Relaxed surfaces of AgPd9Mg2Cr8Ir4 (P4/mmm)

Miller indices refer to the conventional cell with roughly a = 5.5 Å, c = 11.6 Å. A slab's termination, or an adsorbate's site, needn't be the most stable one. Unless it was free, the lattice is the bulk crystal's, which may come from another functional.

A (001) slab with OH added as an adsorbate (Ag2Cr16HIr8Mg4OPd18, net moment 0.3 μB), relaxed in RPBE with the first 40 atoms held:
50
Lattice="5.5626 0 0 0 5.5626 0 0 0 35.5117" pbc="T T F"
Pd 1.391 1.391 5.984
Pd 4.172 1.391 5.984
Pd 1.391 4.172 5.984
Pd 4.172 4.172 5.984
Cr 0 0 7.816
Cr 2.781 0 7.819
Cr 0 2.781 7.819
Cr 2.781 2.781 7.818
Ir 1.39 1.39 9.644
Ir 4.172 1.39 9.644
Ir 1.39 4.172 9.644
Ir 4.172 4.172 9.644
Cr 2.781 2.781 11.448
Cr 0 0 11.458
Cr 2.781 0 11.474
Cr 0 2.781 11.474
Pd 1.396 1.396 13.338
Pd 4.167 1.396 13.338
Pd 1.396 4.167 13.338
Pd 4.167 4.167 13.338
Ag 0 0 15.45
Mg 2.781 0 15.45
Mg 0 2.781 15.45
Pd 2.781 2.781 15.45
Pd 1.396 1.396 17.562
Pd 4.167 1.396 17.562
Pd 1.396 4.167 17.562
Pd 4.167 4.167 17.562
Cr 0 0 19.442
Cr 2.781 0 19.425
Cr 0 2.781 19.425
Cr 2.781 2.781 19.452
Ir 1.39 1.39 21.256
Ir 4.172 1.39 21.256
Ir 1.39 4.172 21.256
Ir 4.172 4.172 21.256
Cr 0 0 23.07
Cr 2.781 0 23.086
Cr 0 2.781 23.086
Cr 2.781 2.781 23.06
Pd 4.155 1.407 24.861
Pd 1.41 4.152 24.945
Pd 1.372 1.375 25.001
Pd 4.188 4.191 25.001
Pd 3.047 2.516 27.025
Ag 5.147 0.416 27.206
Mg 0.217 3.098 27.219
Mg 2.464 5.346 27.219
O 1.2 4.362 28.493
H 1.148 4.415 29.46

A (001) slab with CO2H added as an adsorbate (Ag2CCr16HIr8Mg4O2Pd18, net moment 0.1 μB), relaxed in RPBE with the first 40 atoms held:
52
Lattice="5.5626 0 0 0 5.5626 0 0 0 35.5117" pbc="T T F"
Pd 1.391 1.391 5.984
Pd 4.172 1.391 5.984
Pd 1.391 4.172 5.984
Pd 4.172 4.172 5.984
Cr 0 0 7.816
Cr 2.781 0 7.819
Cr 0 2.781 7.819
Cr 2.781 2.781 7.818
Ir 1.39 1.39 9.644
Ir 4.172 1.39 9.644
Ir 1.39 4.172 9.644
Ir 4.172 4.172 9.644
Cr 2.781 2.781 11.448
Cr 0 0 11.458
Cr 2.781 0 11.474
Cr 0 2.781 11.474
Pd 1.396 1.396 13.338
Pd 4.167 1.396 13.338
Pd 1.396 4.167 13.338
Pd 4.167 4.167 13.338
Ag 0 0 15.45
Mg 2.781 0 15.45
Mg 0 2.781 15.45
Pd 2.781 2.781 15.45
Pd 1.396 1.396 17.562
Pd 4.167 1.396 17.562
Pd 1.396 4.167 17.562
Pd 4.167 4.167 17.562
Cr 0 0 19.442
Cr 2.781 0 19.425
Cr 0 2.781 19.425
Cr 2.781 2.781 19.452
Ir 1.39 1.39 21.256
Ir 4.172 1.39 21.256
Ir 1.39 4.172 21.256
Ir 4.172 4.172 21.256
Cr 0 0 23.07
Cr 2.781 0 23.086
Cr 0 2.781 23.086
Cr 2.781 2.781 23.06
Pd 1.4 4.162 24.848
Pd 1.393 1.394 24.973
Pd 4.167 1.395 25.034
Pd 4.169 4.169 24.973
Pd 2.566 2.996 26.962
Ag 0.21 5.353 26.99
Mg 2.951 0.188 27.358
Mg 5.375 2.613 27.354
O 3.376 0.58 29.309
O 4.984 2.189 29.305
C 4.174 1.391 29.872
H 4.166 1.402 30.982
